Relaxed structures from a DFT study of an adatom of Y on free-standing monolayer 1T-SnS2

They can include metastable forms and reference structures, such as a clean host or a free molecule. Learned potentials proposed many of the starting structures, and made any amorphous part.

A slab (S72Sn36Y, charge -1), relaxed in HSE06:
109
Lattice="21.9573 0 0 -10.9787 19.0156 0 0 0 19" pbc="T T F"
S 19.992 1.105 7.542
S 10.951 16.765 7.543
S 5.499 1.03 7.632
S 12.804 1.049 7.589
S 1.954 1.128 7.583
S 9.149 1.059 7.596
S 16.451 1.069 7.617
S 3.642 4.246 7.631
S 7.336 4.235 7.6
S 10.965 4.236 7.595
S 14.644 4.242 7.598
S 18.27 4.252 7.629
S -1.825 7.393 7.611
S 1.823 7.379 7.607
S 5.491 7.394 7.594
S 9.151 7.378 7.594
S 12.807 7.394 7.598
S 16.467 7.384 7.601
S -3.644 10.573 7.588
S -0.013 10.576 7.586
S 3.673 10.571 7.579
S 7.31 10.564 7.586
S 10.997 10.562 7.597
S 14.628 10.569 7.6
S -5.488 13.739 7.611
S -1.825 13.716 7.586
S 1.829 13.734 7.582
S 5.492 13.723 7.591
S 9.151 13.713 7.613
S 12.819 13.697 7.628
S -3.677 16.905 7.609
S 0.013 16.91 7.582
S 3.651 16.91 7.593
S 0.027 4.223 7.68
S -7.306 16.926 7.681
S 7.355 16.923 7.662
Sn 10.965 19.01 8.568
Sn 14.607 0.002 9.048
Sn -1.83 9.516 9.045
Sn 1.829 9.516 9.04
Sn 5.488 9.508 9.039
Sn 7.305 12.649 9.045
Sn -3.652 12.672 9.046
Sn 0.001 12.677 9.036
Sn 3.655 12.674 9.033
Sn -1.823 15.841 9.041
Sn 1.825 15.844 9.035
Sn -0.001 19.014 9.042
Sn 3.727 0.003 9.133
Sn 18.229 0.013 9.096
Sn 1.867 3.226 9.13
Sn 5.512 3.182 9.074
Sn 9.153 3.172 9.056
Sn 12.799 3.177 9.054
Sn 16.438 3.19 9.067
Sn 20.087 3.226 9.12
Sn 7.323 6.34 9.054
Sn 10.977 6.338 9.051
Sn 14.629 6.345 9.058
Sn -3.673 6.368 9.065
Sn -0.002 6.366 9.092
Sn 3.671 6.366 9.061
Sn -5.487 9.509 9.051
Sn 9.151 9.497 9.051
Sn 12.81 9.498 9.058
Sn 10.982 12.642 9.065
Sn -7.301 12.651 9.065
Sn -5.466 15.831 9.093
Sn 5.468 15.834 9.072
Sn 9.126 15.779 9.094
Sn 12.838 15.784 9.122
Sn -3.63 19.011 9.063
S 7.352 2.104 10.521
S 10.966 2.104 10.503
S 14.632 2.109 10.511
S 5.497 5.315 10.519
S 9.153 5.284 10.506
S 12.797 5.301 10.509
S 16.453 5.292 10.519
S -1.871 5.364 10.547
S 1.866 5.351 10.544
S 7.305 8.446 10.501
S 10.989 8.434 10.508
S 14.623 8.444 10.512
S -3.655 8.461 10.512
S -0.015 8.471 10.518
S 3.678 8.465 10.503
S -5.479 11.62 10.512
S -1.823 11.624 10.498
S 1.828 11.639 10.492
S 5.479 11.61 10.495
S 9.141 11.617 10.509
S 12.81 11.603 10.518
S -7.266 14.712 10.549
S 7.307 14.718 10.519
S -3.65 14.767 10.519
S 0.015 14.778 10.493
S 3.628 14.772 10.505
S -5.411 17.955 10.546
S -1.81 17.968 10.506
S 1.815 17.954 10.498
S 5.421 17.985 10.521
S 3.65 2.109 10.571
S 18.256 2.095 10.555
S 10.939 14.764 10.553
S 0.033 2.465 10.796
S -8.829 17.811 10.798
S 8.815 17.763 10.758
Y 10.962 19.008 11.458

A slab (S72Sn36Y, charge -1), relaxed in HSE06:
109
Lattice="21.9573 0 0 -10.9787 19.0156 0 0 0 19" pbc="T T F"
S 10.634 16.822 7.401
S 12.808 1.061 7.742
S 7.342 4.228 7.746
S 10.985 4.226 7.735
S 14.642 4.231 7.737
S -1.822 7.375 7.737
S 1.811 7.369 7.722
S 5.485 7.373 7.693
S 9.155 7.386 7.699
S 12.817 7.404 7.722
S 16.47 7.394 7.73
S 3.633 10.541 7.673
S 7.291 10.533 7.66
S -3.656 10.568 7.724
S -0.014 10.552 7.707
S 10.985 10.562 7.718
S -1.835 13.731 7.739
S 1.802 13.729 7.699
S 5.442 13.716 7.669
S 9.109 13.665 7.669
S 0 16.907 7.741
S 3.626 16.902 7.724
S 2.01 1.092 7.8
S 9.161 1.062 7.774
S 16.462 1.067 7.771
S 20.019 1.128 7.76
S 0.011 4.178 7.834
S 3.665 4.218 7.772
S 18.297 4.22 7.779
S 14.645 10.582 7.753
S 12.811 13.681 7.79
S -5.482 13.766 7.785
S -3.634 16.903 7.82
S 7.241 16.917 7.769
S 5.509 1.066 7.883
S -7.131 17.069 7.89
Sn 11.002 18.856 8.672
Sn 1.821 9.499 9.143
Sn 5.482 9.497 9.119
Sn 9.146 9.505 9.135
Sn 7.292 12.644 9.11
Sn 3.643 12.661 9.118
Sn 9.116 15.763 9.121
Sn 10.989 0 9.205
Sn 5.539 3.189 9.24
Sn 9.17 3.18 9.213
Sn 12.811 3.181 9.191
Sn 16.447 3.18 9.21
Sn 0.003 6.339 9.213
Sn 3.673 6.344 9.17
Sn 7.333 6.347 9.162
Sn 10.988 6.353 9.169
Sn 14.632 6.354 9.18
Sn 18.286 6.355 9.19
Sn -5.497 9.522 9.179
Sn -1.839 9.509 9.166
Sn 12.806 9.53 9.184
Sn -7.328 12.707 9.236
Sn -3.672 12.685 9.193
Sn -0.013 12.67 9.16
Sn 10.968 12.679 9.191
Sn -1.821 15.848 9.216
Sn 1.815 15.839 9.168
Sn 5.445 15.82 9.173
Sn 3.635 19.01 9.193
Sn 7.365 0.003 9.272
Sn 1.887 3.177 9.276
Sn 20.101 3.185 9.274
Sn -5.476 15.857 9.316
Sn 7.263 18.993 9.252
Sn -9.161 15.881 9.354
Sn -7.226 19.01 9.471
S 14.627 2.124 10.65
S 5.522 5.326 10.64
S 9.169 5.31 10.63
S 12.811 5.295 10.63
S 16.455 5.291 10.646
S 7.308 8.45 10.588
S 10.975 8.444 10.614
S 14.634 8.445 10.633
S -3.662 8.457 10.629
S -0.001 8.462 10.626
S 3.664 8.463 10.595
S -5.475 11.592 10.647
S -1.823 11.608 10.624
S 1.828 11.609 10.591
S 5.461 11.593 10.568
S 9.105 11.568 10.583
S 7.244 14.718 10.572
S 0.017 14.773 10.633
S 3.621 14.759 10.607
S 1.827 17.951 10.644
S 11.008 2.127 10.652
S 18.274 2.104 10.698
S 7.388 2.155 10.703
S -1.865 5.327 10.668
S 1.866 5.334 10.663
S 12.789 11.595 10.665
S 10.692 14.653 10.723
S -3.606 14.767 10.689
S -1.757 17.969 10.689
S 5.405 17.961 10.659
S 3.729 2.215 10.757
S -7.193 14.699 10.769
S -5.309 17.977 10.812
S 0.008 2.457 10.912
S 8.8 17.726 10.863
S -8.655 18.103 11.355
Y 10.969 18.98 11.599

A slab (S72Sn36Y, net moment 1 μB), relaxed in HSE06:
109
Lattice="21.9573 0 0 -10.9787 19.0156 0 0 0 19" pbc="T T F"
S 19.993 1.118 7.539
S 10.963 16.757 7.541
S 5.497 1.047 7.603
S 1.954 1.13 7.555
S 9.148 1.059 7.569
S 12.803 1.054 7.568
S 16.452 1.065 7.6
S 3.654 4.238 7.604
S 7.327 4.231 7.573
S 10.969 4.231 7.57
S 14.633 4.235 7.573
S 18.276 4.239 7.604
S -1.827 7.391 7.584
S 1.82 7.384 7.582
S 5.49 7.395 7.572
S 9.147 7.387 7.571
S 12.803 7.394 7.572
S 16.462 7.39 7.573
S -3.656 10.566 7.562
S -0.008 10.569 7.563
S 3.664 10.567 7.562
S 7.313 10.562 7.571
S 10.983 10.557 7.576
S 14.629 10.564 7.574
S -5.493 13.74 7.583
S -1.83 13.725 7.562
S 1.828 13.733 7.563
S 5.489 13.734 7.579
S 9.147 13.718 7.602
S 12.809 13.711 7.606
S -3.675 16.9 7.58
S 0.004 16.905 7.559
S 3.659 16.903 7.578
S 0.009 4.209 7.656
S -7.329 16.918 7.656
S 7.347 16.918 7.653
Sn 10.971 19.013 8.564
Sn 14.603 0 9.029
Sn 5.515 3.185 9.042
Sn 9.152 3.172 9.027
Sn 12.795 3.175 9.027
Sn 16.431 3.19 9.041
Sn 7.322 6.341 9.029
Sn 10.974 6.337 9.025
Sn 14.625 6.344 9.03
Sn -3.678 6.367 9.036
Sn 3.669 6.366 9.034
Sn -5.491 9.509 9.022
Sn -1.834 9.516 9.018
Sn 1.826 9.515 9.017
Sn 5.484 9.508 9.019
Sn 9.146 9.496 9.03
Sn 12.806 9.496 9.031
Sn -7.304 12.65 9.037
Sn 7.3 12.649 9.032
Sn 10.978 12.638 9.044
Sn -3.656 12.672 9.017
Sn -0.003 12.677 9.012
Sn 3.651 12.673 9.015
Sn -1.826 15.841 9.014
Sn 1.82 15.843 9.014
Sn -3.632 19.012 9.032
Sn -0.004 19.013 9.016
Sn 3.726 0.007 9.096
Sn 18.226 0.013 9.083
Sn 1.868 3.224 9.095
Sn 20.082 3.224 9.092
Sn -0.005 6.365 9.063
Sn -5.469 15.831 9.062
Sn 5.464 15.833 9.057
Sn 9.123 15.78 9.085
Sn 12.833 15.782 9.094
S 3.656 2.114 10.533
S 7.338 2.111 10.488
S 10.969 2.107 10.475
S 14.624 2.115 10.486
S 18.27 2.108 10.528
S -1.872 5.348 10.515
S 1.862 5.342 10.512
S 5.495 5.3 10.49
S 9.15 5.283 10.478
S 12.797 5.291 10.48
S 16.451 5.291 10.49
S 7.308 8.448 10.478
S 10.98 8.439 10.481
S 14.629 8.448 10.481
S -3.663 8.464 10.481
S -0.011 8.471 10.489
S 3.666 8.466 10.479
S -5.481 11.613 10.481
S -1.828 11.622 10.47
S 1.823 11.629 10.469
S 5.474 11.608 10.477
S 9.142 11.61 10.49
S 12.808 11.603 10.492
S -7.282 14.723 10.515
S 7.296 14.726 10.506
S -3.649 14.773 10.488
S 0.003 14.783 10.467
S 3.631 14.776 10.485
S 10.958 14.772 10.53
S -5.421 17.958 10.511
S -1.815 17.96 10.476
S 1.81 17.954 10.474
S 5.421 17.974 10.504
S 8.821 17.77 10.742
S 0.013 2.469 10.756
S -8.838 17.795 10.757
Y 10.968 19.012 11.461

A slab (S72Sn36Y, charge +2, net moment 1 μB), relaxed in rev-vdW-DF2:
109
Lattice="22.0974 0 0 -11.0487 19.1369 0 0 0 19" pbc="T T F"
S 1.939 1.121 7.37
S 5.55 1.081 7.387
S 9.213 1.065 7.393
S 12.882 1.064 7.389
S 16.547 1.081 7.38
S 20.161 1.121 7.366
S 3.71 4.269 7.39
S 7.383 4.264 7.379
S 11.048 4.255 7.38
S 14.713 4.264 7.375
S 18.388 4.269 7.385
S -1.831 7.432 7.422
S 1.832 7.431 7.424
S 5.527 7.448 7.397
S 9.207 7.441 7.382
S 12.889 7.442 7.38
S 16.57 7.449 7.394
S -3.681 10.632 7.411
S 0 10.628 7.42
S 3.681 10.631 7.411
S 7.361 10.624 7.393
S 11.049 10.61 7.375
S 14.736 10.626 7.393
S -5.528 13.835 7.418
S -1.844 13.823 7.417
S 1.843 13.822 7.415
S 5.528 13.834 7.414
S 9.208 13.79 7.381
S 12.89 13.79 7.382
S 11.049 16.9 7.365
S -3.697 17.009 7.418
S -0.001 17.01 7.406
S 3.696 17.008 7.412
S 0.001 4.206 7.471
S -7.407 17.037 7.466
S 7.408 17.036 7.461
Sn 0 0.001 8.495
Sn 3.786 0.038 8.882
Sn 7.406 0.002 8.889
Sn 11.049 0 8.884
Sn 14.692 0.002 8.883
Sn 18.312 0.039 8.875
Sn 5.58 3.222 8.87
Sn 9.224 3.197 8.875
Sn 12.874 3.197 8.872
Sn 16.517 3.222 8.863
Sn 1.926 3.26 8.885
Sn 20.171 3.261 8.881
Sn -3.705 6.414 8.891
Sn 0 6.409 8.927
Sn 3.705 6.414 8.895
Sn 7.38 6.39 8.877
Sn 11.049 6.38 8.871
Sn 14.717 6.39 8.874
Sn -5.524 9.569 8.888
Sn -1.841 9.579 8.903
Sn 1.841 9.579 8.904
Sn 5.524 9.569 8.889
Sn 9.205 9.552 8.874
Sn 12.892 9.552 8.874
Sn -7.347 12.723 8.887
Sn 7.347 12.723 8.885
Sn 11.049 12.694 8.863
Sn -3.674 12.754 8.901
Sn 0 12.759 8.905
Sn 3.674 12.754 8.899
Sn 9.189 15.84 8.875
Sn 12.909 15.84 8.877
Sn -5.499 15.933 8.921
Sn -1.833 15.943 8.899
Sn 1.833 15.943 8.896
Sn 5.499 15.933 8.916
S 3.687 2.128 10.373
S 7.37 2.134 10.367
S 11.05 2.127 10.367
S 14.728 2.133 10.362
S 18.409 2.128 10.367
S -1.862 5.318 10.393
S 1.86 5.318 10.396
S 5.534 5.315 10.37
S 9.21 5.317 10.361
S 12.889 5.317 10.359
S 16.564 5.314 10.365
S -3.687 8.511 10.386
S 0 8.512 10.404
S 3.687 8.512 10.388
S 7.368 8.506 10.37
S 11.049 8.505 10.36
S 14.73 8.505 10.368
S -5.522 11.691 10.384
S -1.842 11.696 10.393
S 1.842 11.697 10.393
S 5.522 11.692 10.383
S 9.212 11.69 10.363
S 12.884 11.689 10.364
S -7.373 14.867 10.388
S -3.678 14.883 10.399
S 0.001 14.887 10.39
S 3.679 14.884 10.395
S 7.373 14.868 10.385
S 11.048 14.88 10.366
S -5.512 18.089 10.39
S -1.834 18.074 10.383
S 1.836 18.074 10.379
S 5.512 18.089 10.384
S -0.001 2.289 10.527
S -9.067 17.992 10.524
S 9.065 17.992 10.52
Y 22.095 -0.001 11.635

A slab (S72Sn36Y, charge +1), relaxed in rev-vdW-DF2:
109
Lattice="22.0974 0 0 -11.0487 19.1369 0 0 0 19" pbc="T T F"
S 1.977 1.141 7.491
S 5.54 1.072 7.545
S 9.213 1.065 7.526
S 12.886 1.065 7.525
S 16.559 1.071 7.544
S 20.122 1.14 7.49
S 3.699 4.26 7.545
S 7.377 4.259 7.521
S 11.049 4.253 7.52
S 14.721 4.259 7.52
S 18.4 4.26 7.543
S -1.83 7.439 7.539
S 1.832 7.439 7.54
S 5.53 7.445 7.526
S 9.208 7.442 7.521
S 12.89 7.442 7.52
S 16.569 7.446 7.524
S -3.681 10.632 7.527
S 0.001 10.631 7.533
S 3.683 10.632 7.528
S 7.366 10.626 7.526
S 11.049 10.619 7.522
S 14.733 10.626 7.525
S -5.521 13.832 7.541
S -1.841 13.821 7.534
S 1.843 13.821 7.534
S 5.523 13.832 7.542
S 9.208 13.803 7.546
S 12.89 13.803 7.545
S 11.049 16.855 7.492
S -3.691 17.003 7.541
S 0.001 17.009 7.528
S 3.692 17.002 7.541
S 0.001 4.225 7.602
S -7.388 17.024 7.604
S 7.39 17.023 7.604
Sn 0.001 0 8.569
Sn 7.399 -0.001 9.02
Sn 11.05 -0.002 9.012
Sn 14.7 -0.001 9.02
Sn 5.564 3.212 9.018
Sn 9.218 3.195 9.012
Sn 12.88 3.195 9.011
Sn 16.534 3.212 9.017
Sn -3.698 6.407 9.018
Sn 0.001 6.405 9.048
Sn 3.699 6.407 9.02
Sn 7.377 6.385 9.012
Sn 11.049 6.378 9.008
Sn 14.722 6.385 9.011
Sn -5.522 9.569 9.011
Sn -1.841 9.576 9.016
Sn 1.843 9.576 9.017
Sn 5.524 9.569 9.012
Sn 9.207 9.556 9.013
Sn 12.891 9.556 9.012
Sn -7.349 12.73 9.02
Sn 7.35 12.73 9.021
Sn 11.05 12.712 9.019
Sn -3.676 12.753 9.017
Sn 0.001 12.758 9.019
Sn 3.677 12.753 9.018
Sn -1.834 15.943 9.018
Sn 1.835 15.944 9.018
Sn 3.756 0.018 9.054
Sn 18.343 0.019 9.053
Sn 1.894 3.241 9.054
Sn 20.204 3.242 9.053
Sn -5.501 15.934 9.05
Sn 5.502 15.934 9.051
Sn 9.188 15.875 9.055
Sn 12.91 15.875 9.054
S 3.693 2.131 10.53
S 7.378 2.135 10.505
S 11.05 2.126 10.499
S 14.721 2.136 10.504
S 18.406 2.131 10.528
S 5.539 5.321 10.505
S 9.212 5.318 10.496
S 12.887 5.318 10.495
S 16.56 5.321 10.503
S -1.874 5.352 10.523
S 1.875 5.352 10.524
S -3.688 8.518 10.504
S 0 8.52 10.517
S 3.689 8.518 10.505
S 7.366 8.505 10.499
S 11.05 8.5 10.496
S 14.733 8.505 10.498
S -5.515 11.683 10.505
S -1.84 11.694 10.505
S 1.841 11.694 10.506
S 5.516 11.683 10.506
S 9.21 11.68 10.506
S 12.889 11.679 10.505
S -7.35 14.837 10.525
S 7.351 14.837 10.526
S -3.669 14.876 10.519
S 0.001 14.883 10.506
S 3.67 14.876 10.519
S 11.049 14.873 10.531
S -5.475 18.084 10.525
S -1.826 18.072 10.506
S 1.828 18.072 10.506
S 5.477 18.084 10.525
S 0 2.462 10.737
S -8.916 17.905 10.738
S 8.917 17.906 10.738
Y 0.001 0 11.51

A slab (S72Sn36Y, net moment 1 μB), relaxed in rev-vdW-DF2:
109
Lattice="22.0974 0 0 -11.0487 19.1369 0 0 0 19" pbc="T T F"
S 1.974 1.142 7.512
S 12.885 1.058 7.549
S 20.12 1.13 7.496
S 7.382 4.26 7.547
S 11.041 4.258 7.547
S 14.727 4.263 7.547
S 9.209 7.433 7.546
S 12.888 7.441 7.548
S 7.358 10.629 7.548
S 11.057 10.621 7.546
S 11.036 16.86 7.498
S 5.541 1.057 7.57
S 9.21 1.064 7.551
S 16.552 1.074 7.566
S 0.011 4.237 7.623
S 3.686 4.269 7.569
S 18.39 4.27 7.569
S -1.834 7.441 7.568
S 1.832 7.433 7.565
S 5.526 7.445 7.551
S 16.571 7.439 7.553
S -3.674 10.635 7.553
S -0.007 10.637 7.558
S 3.688 10.635 7.55
S 14.727 10.631 7.553
S -5.523 13.83 7.567
S -1.838 13.812 7.557
S 1.84 13.821 7.557
S 5.523 13.821 7.561
S 9.205 13.8 7.564
S 12.895 13.793 7.569
S -7.372 17.026 7.623
S -3.696 17.006 7.566
S 0.007 17.012 7.551
S 3.681 17.009 7.562
S 7.393 17.025 7.617
Sn 22.093 -0.001 8.569
Sn 14.699 0 9.043
Sn 5.557 3.208 9.046
Sn 9.214 3.193 9.039
Sn 12.879 3.195 9.039
Sn 16.536 3.211 9.045
Sn -3.698 6.407 9.048
Sn 3.696 6.406 9.046
Sn 7.373 6.383 9.039
Sn 11.047 6.378 9.036
Sn 14.721 6.385 9.041
Sn -5.523 9.569 9.04
Sn -1.843 9.576 9.044
Sn 1.84 9.575 9.042
Sn 5.522 9.569 9.036
Sn 9.207 9.557 9.038
Sn 12.891 9.557 9.041
Sn -7.35 12.731 9.048
Sn 7.349 12.73 9.041
Sn 11.05 12.716 9.044
Sn -3.677 12.753 9.044
Sn 0 12.758 9.044
Sn 3.677 12.754 9.04
Sn -1.836 15.943 9.043
Sn 1.835 15.944 9.041
Sn -3.653 19.134 9.046
Sn -0.001 19.135 9.037
Sn 3.753 0.015 9.084
Sn 18.343 0.018 9.071
Sn 1.89 3.243 9.082
Sn 20.206 3.242 9.078
Sn -0.002 6.404 9.077
Sn -5.504 15.933 9.077
Sn 5.503 15.935 9.071
Sn 9.187 15.875 9.069
Sn 12.911 15.879 9.079
S 7.385 2.127 10.533
S 11.041 2.123 10.526
S 14.724 2.13 10.531
S 5.534 5.332 10.533
S 9.211 5.317 10.523
S 12.882 5.326 10.526
S 16.559 5.321 10.533
S -3.684 8.514 10.535
S -0.009 8.519 10.546
S 3.695 8.515 10.532
S 7.358 8.502 10.525
S 11.054 8.494 10.525
S 14.723 8.502 10.529
S -5.519 11.69 10.535
S -1.839 11.695 10.533
S 1.839 11.703 10.531
S 5.517 11.683 10.529
S 9.205 11.687 10.53
S 12.889 11.679 10.532
S 7.358 14.828 10.545
S -3.676 14.871 10.547
S 0.006 14.879 10.532
S 3.661 14.873 10.543
S -1.828 18.079 10.533
S 1.828 18.072 10.53
S 5.472 18.095 10.546
S 3.682 2.129 10.562
S 18.392 2.123 10.556
S -1.879 5.364 10.554
S 1.876 5.359 10.552
S -7.341 14.827 10.555
S 11.031 14.869 10.556
S -5.469 18.08 10.553
S 0.014 2.462 10.769
S -8.915 17.919 10.772
S 8.906 17.896 10.757
Y 11.04 19.135 11.504

A slab (S72Sn36Y, charge -1), relaxed in r2SCAN+rVV10:
109
Lattice="21.931 0 0 -10.9655 18.9928 0 0 0 19" pbc="T T F"
S 19.971 1.104 7.525
S 3.663 10.558 7.545
S 7.298 10.551 7.546
S 10.942 16.746 7.524
S 5.492 1.03 7.621
S 12.783 1.046 7.572
S 1.954 1.127 7.57
S 9.134 1.055 7.585
S 16.426 1.066 7.593
S 3.639 4.236 7.61
S 7.323 4.224 7.58
S 10.948 4.226 7.572
S 14.623 4.233 7.571
S 18.248 4.242 7.601
S -1.825 7.382 7.582
S 1.817 7.366 7.578
S 5.481 7.381 7.562
S 9.137 7.365 7.559
S 12.789 7.382 7.562
S 16.446 7.373 7.567
S 10.981 10.549 7.556
S -3.642 10.562 7.56
S -0.017 10.564 7.558
S 14.609 10.558 7.564
S -5.484 13.727 7.589
S -1.828 13.704 7.567
S 1.821 13.72 7.557
S 5.481 13.71 7.557
S 9.136 13.699 7.577
S 12.803 13.685 7.596
S -3.677 16.888 7.599
S 0.007 16.892 7.568
S 3.642 16.892 7.571
S 7.342 16.904 7.632
S 0.022 4.213 7.656
S -7.302 16.908 7.664
Sn 10.954 18.988 8.576
Sn 14.585 0.002 9.044
Sn 12.781 3.172 9.047
Sn 7.312 6.333 9.041
Sn 10.961 6.33 9.035
Sn 14.609 6.337 9.04
Sn -3.672 6.359 9.05
Sn 3.664 6.359 9.047
Sn -5.483 9.497 9.033
Sn -1.831 9.504 9.032
Sn 1.824 9.504 9.024
Sn 5.478 9.496 9.016
Sn 9.137 9.485 9.025
Sn 12.791 9.485 9.033
Sn -7.296 12.635 9.049
Sn 7.293 12.632 9.02
Sn 10.966 12.625 9.043
Sn -3.651 12.657 9.038
Sn -0.002 12.662 9.027
Sn 3.648 12.658 9.016
Sn -1.825 15.822 9.045
Sn 1.82 15.825 9.031
Sn -0.004 18.991 9.046
Sn 3.721 0.005 9.133
Sn 18.203 0.013 9.084
Sn 1.864 3.222 9.124
Sn 5.504 3.178 9.074
Sn 9.139 3.168 9.055
Sn 16.415 3.186 9.057
Sn 20.059 3.219 9.107
Sn -0.005 6.357 9.08
Sn -5.465 15.812 9.094
Sn 5.46 15.815 9.059
Sn 9.112 15.759 9.078
Sn 12.817 15.764 9.111
Sn -3.628 18.989 9.07
S 7.339 2.105 10.539
S 10.953 2.104 10.519
S 14.613 2.108 10.52
S 1.862 5.346 10.549
S 5.488 5.311 10.526
S 9.14 5.283 10.511
S 12.781 5.298 10.51
S 16.432 5.289 10.52
S -1.872 5.353 10.549
S -3.654 8.45 10.511
S 7.294 8.439 10.495
S 10.973 8.426 10.5
S 14.603 8.434 10.506
S -0.017 8.46 10.519
S 3.672 8.457 10.501
S -5.478 11.604 10.513
S -1.823 11.607 10.503
S 1.825 11.623 10.493
S 5.471 11.594 10.488
S 9.127 11.602 10.499
S 12.791 11.587 10.512
S -3.65 14.746 10.534
S 7.297 14.696 10.516
S 0.014 14.757 10.505
S 3.625 14.751 10.508
S -1.81 17.946 10.527
S 1.812 17.932 10.512
S 5.414 17.961 10.528
S 3.645 2.109 10.586
S 18.236 2.094 10.559
S -7.267 14.691 10.556
S 10.925 14.743 10.553
S -5.411 17.935 10.565
S 0.025 2.461 10.797
S 8.8 17.74 10.756
S -8.828 17.785 10.8
Y 10.941 18.984 11.476

A slab (S72Sn36Y, charge -1), relaxed in rev-vdW-DF2:
109
Lattice="22.0974 0 0 -11.0487 19.1369 0 0 0 19" pbc="T T F"
S 20.257 1.341 7.504
S 3.698 4.224 7.643
S 14.716 4.225 7.642
S 0.062 4.314 7.623
S 18.353 4.315 7.622
S 5.535 7.431 7.615
S 9.208 7.426 7.635
S 12.88 7.432 7.616
S -1.842 7.496 7.557
S 1.864 7.482 7.583
S 16.55 7.483 7.584
S 3.697 10.648 7.619
S 14.718 10.649 7.622
S -3.693 10.663 7.592
S 0.01 10.663 7.59
S -1.842 13.84 7.631
S 5.491 1.031 7.717
S 9.207 1.043 7.677
S 12.923 1.031 7.715
S 7.365 4.22 7.651
S 11.049 4.22 7.651
S 7.372 10.624 7.659
S 11.044 10.624 7.66
S -5.532 13.837 7.656
S 1.849 13.837 7.653
S 5.527 13.84 7.728
S 12.888 13.841 7.731
S -7.398 16.991 7.743
S -3.694 17.004 7.674
S 0.01 17.004 7.672
S 3.714 16.992 7.74
S 1.838 1.061 7.755
S 16.576 1.061 7.752
S 9.208 13.842 7.819
S 7.442 16.862 7.852
S 10.974 16.863 7.855
Sn -1.842 3.324 9.029
Sn 9.207 3.173 9.146
Sn -3.699 6.443 9.063
Sn 0.016 6.443 9.063
Sn 3.69 6.387 9.091
Sn 7.367 6.358 9.117
Sn 11.048 6.358 9.118
Sn 14.725 6.387 9.092
Sn 9.207 9.544 9.142
Sn -5.533 9.588 9.079
Sn -1.841 9.593 9.053
Sn 1.851 9.588 9.077
Sn 5.521 9.553 9.112
Sn 12.894 9.553 9.114
Sn 3.685 12.749 9.147
Sn -3.685 12.766 9.105
Sn 0.003 12.766 9.103
Sn -1.841 15.946 9.14
Sn 7.409 19.091 9.075
Sn 11.008 19.09 9.08
Sn 1.867 3.222 9.161
Sn 5.524 3.172 9.159
Sn 12.89 3.172 9.158
Sn 16.547 3.221 9.159
Sn 7.354 12.712 9.205
Sn 11.06 12.712 9.207
Sn 14.73 12.75 9.151
Sn -5.53 15.94 9.175
Sn 1.847 15.94 9.171
Sn -3.686 19.122 9.17
Sn 0.003 19.122 9.168
Sn 5.516 15.922 9.304
Sn 12.899 15.922 9.308
Sn -7.38 19.098 9.264
Sn 3.697 19.098 9.262
Sn 9.207 15.849 9.514
S -1.841 5.433 10.524
S 7.372 2.128 10.644
S 11.043 2.128 10.643
S 5.528 5.32 10.602
S 9.207 5.307 10.61
S 12.886 5.319 10.602
S 1.874 5.38 10.583
S 16.541 5.379 10.583
S -3.687 8.548 10.555
S 0.005 8.549 10.554
S 3.676 8.503 10.577
S 7.356 8.47 10.602
S 11.058 8.469 10.603
S 14.739 8.503 10.579
S 5.494 11.615 10.639
S 12.92 11.615 10.642
S -5.509 11.675 10.597
S -1.841 11.689 10.572
S 1.827 11.675 10.594
S -3.668 14.867 10.625
S -0.014 14.867 10.624
S -1.841 18.06 10.643
S 3.684 2.157 10.674
S 14.73 2.156 10.672
S 9.207 11.602 10.672
S -7.313 14.825 10.693
S 3.631 14.825 10.689
S -5.479 18.059 10.684
S 1.796 18.059 10.681
S 18.431 2.599 10.85
S 7.271 14.705 10.797
S 11.142 14.705 10.799
S -9.103 18.007 10.763
S 5.419 18.005 10.761
S -0.018 2.598 10.85
Y 20.254 0.782 11.369
S 9.207 17.401 11.496
